Relaxed surfaces of TiPd3 (Pm-3m)

Miller indices refer to the conventional cell with roughly a = 3.9 Å. A slab's termination, or an adsorbate's site, needn't be the most stable one. Unless it was free, the lattice is the bulk crystal's, which may come from another functional.

A (111) slab (12 Pd and 4 Ti atoms), relaxed in RPBE:
16
Lattice="5.5956 0 0 2.7978 4.846 0 0 0 21.5532" pbc="T T F"
Pd 1.416 0.817 7.308
Pd 4.18 0.817 7.308
Pd 2.798 3.211 7.308
Ti 5.596 3.231 7.585
Ti 2.798 1.615 9.387
Pd 5.596 1.608 9.643
Pd 4.191 4.042 9.643
Pd 7.001 4.042 9.643
Pd 2.798 0.007 11.91
Pd 1.405 2.42 11.91
Pd 4.191 2.42 11.91
Ti 0 0 12.166
Ti 5.596 3.231 13.969
Pd 1.382 0.798 14.245
Pd 4.214 0.798 14.245
Pd 2.798 3.25 14.245

A (111) slab with O added as an adsorbate (1 O, 12 Pd and 4 Ti atoms), relaxed in RPBE with the first 8 atoms held:
17
Lattice="5.5956 0 0 2.7978 4.846 0 0 0 21.5532" pbc="T T F"
Pd 1.416 0.817 6.058
Pd 4.18 0.817 6.058
Pd 2.798 3.211 6.058
Ti 5.596 3.231 6.335
Ti 2.798 1.615 8.137
Pd 5.596 1.608 8.393
Pd 4.191 4.042 8.393
Pd 7.001 4.042 8.393
Pd 1.398 2.4 10.633
Pd 4.198 2.4 10.633
Pd 2.798 0.015 10.662
Ti 2.798 4.783 10.861
Pd 1.402 0.707 12.949
Pd 2.799 3.169 12.897
Ti 5.596 3.18 12.921
Pd 4.195 0.706 12.95
O 5.596 2.15 14.298

A (111) slab with O added as an adsorbate (1 O, 12 Pd and 4 Ti atoms), relaxed in RPBE with the first 8 atoms held:
17
Lattice="5.5956 0 0 2.7978 4.846 0 0 0 21.5532" pbc="T T F"
Pd 1.416 0.817 6.058
Pd 4.18 0.817 6.058
Pd 2.798 3.211 6.058
Ti 5.596 3.231 6.335
Ti 2.798 1.615 8.137
Pd 5.596 1.608 8.393
Pd 4.191 4.042 8.393
Pd 7.001 4.042 8.393
Pd 2.804 0.014 10.634
Pd 1.414 2.422 10.634
Pd 4.193 2.421 10.636
Ti 0.004 0.002 10.848
Pd 1.395 0.805 12.906
Pd 4.209 0.804 12.906
Pd 2.801 3.243 12.906
Ti 5.603 3.235 13.066
O 5.631 3.251 14.711

A (111) slab with OH added as an adsorbate (1 H, 1 O, 12 Pd and 4 Ti atoms), relaxed in RPBE with the first 8 atoms held:
18
Lattice="5.5956 0 0 2.7978 4.846 0 0 0 21.5532" pbc="T T F"
Pd 1.416 0.817 6.058
Pd 4.18 0.817 6.058
Pd 2.798 3.211 6.058
Ti 5.596 3.231 6.335
Ti 2.798 1.615 8.137
Pd 5.596 1.608 8.393
Pd 4.191 4.042 8.393
Pd 7.001 4.042 8.393
Pd 1.42 2.399 10.627
Pd 4.213 2.407 10.663
Pd 5.607 4.819 10.667
Ti 8.386 4.841 10.817
Pd 1.378 0.795 12.894
Pd 4.204 0.787 12.915
Pd 2.785 3.233 12.892
Ti 5.616 3.209 13.016
O 5.496 3.265 14.837
H 4.841 3.627 15.453
